Relaxed structures from a DFT study of the reaction TiCpCl3* → TiCpCl2* + Cl* on Si-terminated C54-TiSi2(111) precovered with 18.4 Si per nm²

They can include metastable forms and reference structures, such as a clean host or a free molecule. Learned potentials proposed many of the starting structures, and made any amorphous part.

A slab (Si73Ti24), relaxed in rev-vdW-DF2 with the first 30 atoms held:
97
Lattice="11.8869 0 0 -3.2621 11.4608 0 0 0 27.5" pbc="T T F"
Si 0.07 2.651 6
Si 6.014 2.651 6
Si 2.945 6.471 6
Si 8.889 6.471 6
Si -0.123 10.292 6
Si 5.82 10.292 6
Si 3.042 1.896 6.934
Si 8.986 1.896 6.934
Si -0.026 5.716 6.934
Si 5.917 5.716 6.934
Si 2.849 9.536 6.934
Si 8.792 9.536 6.934
Ti 5.072 0.384 7.256
Ti 11.016 0.384 7.256
Ti 2.004 4.204 7.256
Ti 7.947 4.204 7.256
Ti -1.065 8.024 7.256
Ti 4.879 8.024 7.256
Ti -0.968 3.448 8.19
Ti 4.975 3.448 8.19
Ti 1.907 7.269 8.19
Ti 7.85 7.269 8.19
Ti -1.162 11.089 8.19
Ti 4.782 11.089 8.19
Si 1.062 1.936 8.512
Si 7.005 1.936 8.512
Si 3.937 5.757 8.512
Si 9.88 5.757 8.512
Si 0.868 9.577 8.512
Si 6.812 9.577 8.512
Si 4.011 1.231 9.403
Si 9.978 1.205 9.431
Si 0.904 4.994 9.447
Si -2.128 8.841 9.434
Si 3.829 8.823 9.411
Si 6.886 5.003 9.451
Si 2.689 11.072 9.593
Si -0.168 7.25 9.661
Si 8.678 11.09 9.713
Si 2.913 3.478 9.758
Si 8.869 3.453 9.768
Si 5.797 7.266 9.763
Si 2.889 6.479 10.622
Si -0.265 10.319 10.604
Si 5.739 10.307 10.634
Si 5.905 2.655 10.71
Si 8.796 6.477 10.654
Si -0.062 2.676 10.753
Ti 1.784 8.784 10.901
Ti 7.99 1.136 11.018
Ti 2.052 1.204 11.027
Ti 7.756 8.791 11.016
Ti -1.061 5.02 11.132
Ti 4.918 5.008 11.068
Ti 4.928 0.35 11.752
Ti 10.901 0.338 11.94
Ti -1.149 8.075 11.877
Si 3.653 10.332 11.942
Ti 7.777 4.147 12.036
Ti 1.814 4.168 12.03
Ti 4.663 8.036 12.044
Si 0.895 6.546 12.051
Si -2.215 10.383 12.203
Si 9.887 2.73 12.315
Si 4 2.763 12.296
Si 6.902 6.664 12.265
Si 0.671 9.752 12.973
Si 6.688 1.592 13.11
Si 0.927 1.824 13.143
Si 3.571 5.797 13.089
Si 6.65 9.638 13.144
Si 9.446 5.742 13.29
Si 2.378 8.105 13.333
Si 3.019 0.586 13.409
Si 8.734 8.154 13.378
Si 8.821 0.523 13.512
Si 5.77 5.01 13.564
Si -0.197 5.157 13.768
Si 4.398 9.917 14.347
Si 2.275 11.137 14.258
Si 8.456 11.387 14.489
Si -0.828 8.554 14.565
Si 10.221 2.101 14.725
Si 4.256 2.817 14.745
Si 6.649 3.178 14.752
Si 0.708 3.336 14.876
Si 0.889 7.002 14.866
Si 2.75 4.569 15.025
Si 4.303 7.64 14.976
Si 8.773 4.122 15.083
Si 6.495 6.783 15.054
Si -1.219 10.841 15.206
Si 7.578 9.131 15.333
Si 9.19 7.325 15.662
Si 3.984 0.688 15.841
Si 2.648 6.51 16.395
Si 7.867 5.675 16.714
